Relaxed surfaces of Ca2Zn17 (R-3m)

Miller indices refer to the conventional cell with roughly a = 8.9 Å, c = 13.1 Å. A slab's termination, or an adsorbate's site, needn't be the most stable one. Unless it was free, the lattice is the bulk crystal's, which may come from another functional.

A (01-11) slab (16 Ca and 136 Zn atoms), relaxed in RPBE with the first 105 atoms held:
152
Lattice="16.2833 0 0 5.2075 17.6654 0 0 0 24.1625" pbc="T T F"
Zn 3.512 8.574 6.612
Zn 6.101 17.392 6.62
Zn 6.926 2.757 6.662
Zn 2.526 4.056 6.958
Zn 5.161 12.879 6.957
Zn 8.486 0.779 7.16
Zn 16.7 2.251 7.218
Zn 9.304 3.587 7.167
Zn 11.87 3.835 7.22
Zn 4.359 6.043 7.234
Zn 18.029 6.711 7.229
Zn 6.473 7.738 7.249
Zn 11 9.742 7.19
Zn 5.606 10.247 7.237
Zn 19.313 11.085 7.221
Zn 11.775 12.346 7.192
Zn 6.966 14.851 7.235
Zn 20.627 15.541 7.22
Zn 15.724 16.859 7.211
Zn 2.975 1.381 7.252
Zn 13.061 8.05 7.263
Zn 14.43 12.636 7.263
Zn 9.068 16.481 7.296
Zn 5.73 0.619 7.441
Zn 7.075 5.212 7.431
Ca 9.914 6.734 7.374
Ca 16.404 9.562 7.443
Ca 12.491 15.466 7.372
Ca 13.787 0.732 7.454
Zn 14.418 3.91 7.536
Zn 8.4 9.602 7.465
Zn 9.664 13.869 7.461
Zn 17.804 15.385 7.539
Zn 15.149 6.544 7.599
Zn 17.004 12.764 7.584
Zn 7.52 12.186 7.886
Zn 4.799 3.379 8.019
Zn 10.682 1.652 8.523
Zn 16.755 4.655 8.499
Zn 13.253 10.493 8.533
Zn 19.369 13.496 8.491
Zn 15.188 14.731 8.938
Zn 12.572 5.898 8.958
Zn 4.188 1.067 9.639
Zn 2.086 2.738 9.561
Zn 10.4 4.117 9.621
Zn 2.875 5.399 9.558
Zn 5.542 5.673 9.637
Ca 3.725 8.506 9.645
Zn 11.719 8.572 9.632
Zn 6.779 9.906 9.628
Zn 4.688 11.575 9.566
Zn 13.008 12.942 9.622
Zn 5.466 14.237 9.565
Zn 8.129 14.508 9.631
Zn 14.325 17.391 9.609
Zn 15.644 2.523 9.719
Zn 12.903 2.946 9.655
Zn 16.981 7.046 9.707
Zn 14.478 8.249 9.665
Zn 18.263 11.373 9.718
Zn 15.511 11.71 9.663
Zn 19.588 15.878 9.723
Zn 17.064 17.019 9.66
Ca 6.324 17.334 9.658
Ca 7.471 2.597 9.842
Ca 10.058 11.434 9.767
Zn 8.132 5.805 9.888
Zn 11.494 17.207 9.898
Zn 8.855 8.375 9.976
Zn 10.711 14.652 9.963
Zn 14.747 5.248 10.338
Zn 17.355 14.089 10.341
Zn 14.074 0.647 10.746
Zn 16.72 9.469 10.736
Zn 10.531 6.496 10.831
Zn 13.137 15.328 10.832
Zn 4.386 3.512 10.917
Zn 6.947 12.355 10.927
Zn 6.312 7.735 11.322
Zn 8.92 16.576 11.324
Zn 12.956 7.172 11.699
Zn 14.812 13.449 11.686
Ca 10.988 1.561 11.821
Zn 12.173 4.617 11.765
Zn 15.535 16.019 11.775
Zn 2.816 1.635 11.944
Zn 4.079 5.946 11.94
Ca 13.609 10.39 11.895
Zn 5.404 10.451 11.944
Zn 8.059 0.042 12.042
Zn 5.557 1.213 12.007
Zn 14.271 3.092 12.024
Ca 17.343 4.49 12.005
Zn 6.603 4.805 12.003
Zn 15.538 7.316 12.032
Zn 10.659 8.882 12.04
Zn 8.156 10.114 12
Zn 16.888 11.918 12.034
Zn 11.948 13.252 12.03
Ca 19.942 13.318 12.018
Zn 9.189 13.575 11.997
Zn 6.686 14.778 11.955
Zn 18.125 16.15 12.026
Zn 9.342 4.433 12.054
Zn 16.373 1.421 12.111
Zn 18.204 7.593 12.094
Zn 18.982 10.249 12.1
Zn 20.795 16.433 12.1
Zn 8.485 7.111 12.726
Zn 11.099 15.942 12.71
Zn 7.778 2.506 13.126
Zn 10.41 11.333 13.124
Zn 4.296 8.333 13.187
Zn 6.917 17.171 13.173
Zn 13.662 0.78 13.657
Zn 16.148 9.646 13.787
Zn 4.04 0.266 14.137
Zn 5.877 6.452 14.111
Zn 6.662 9.071 14.077
Zn 8.529 15.29 14.054
Ca 4.679 3.436 14.203
Zn 12.732 3.537 14.209
Zn 14.006 7.968 14.192
Zn 15.255 12.213 14.179
Ca 7.267 12.268 14.215
Zn 16.591 16.619 14.223
Zn 14.599 5.347 14.347
Ca 11.18 6.362 14.287
Ca 13.758 15.091 14.288
Zn 6.588 0.331 14.45
Zn 1.759 1.921 14.434
Zn 15.487 2.782 14.415
Zn 7.949 4.977 14.445
Zn 3.038 6.3 14.442
Zn 16.7 6.994 14.424
Zn 9.239 9.182 14.401
Zn 4.361 10.746 14.443
Zn 18.069 11.581 14.425
Zn 10.607 13.785 14.4
Zn 17.188 14.084 14.38
Zn 5.636 15.123 14.427
Zn 19.313 15.791 14.427
Zn 9.152 0.572 14.493
Zn 9.974 3.382 14.489
Zn 11.888 9.476 14.464
Zn 12.655 12.096 14.469
Zn 15.94 0.112 14.698
Zn 18.507 8.957 14.702
Zn 11.533 1.401 15.005
Zn 17.572 4.443 15.04
Zn 20.153 13.257 15.049
